Relaxed crystal structures

Sr3Ga2O6 (C2/m), relaxed in r2SCAN:
{"group": "C2/m", "cell": {"a": 11.875, "b": 4.179, "c": 8.256, "beta": 131.14}, "sites": [["Sr", "2a", 0, 0, 0], ["Sr", "4i", 0.3782, 0, 0.5322], ["Ga", "4i", 0.2013, 0, 0.8438], ["O", "4i", 0.0014, 0, 0.3046], ["O", "4i", 0.2931, 0, 0.1409], ["O", "4i", 0.3116, 0, 0.7553]]}
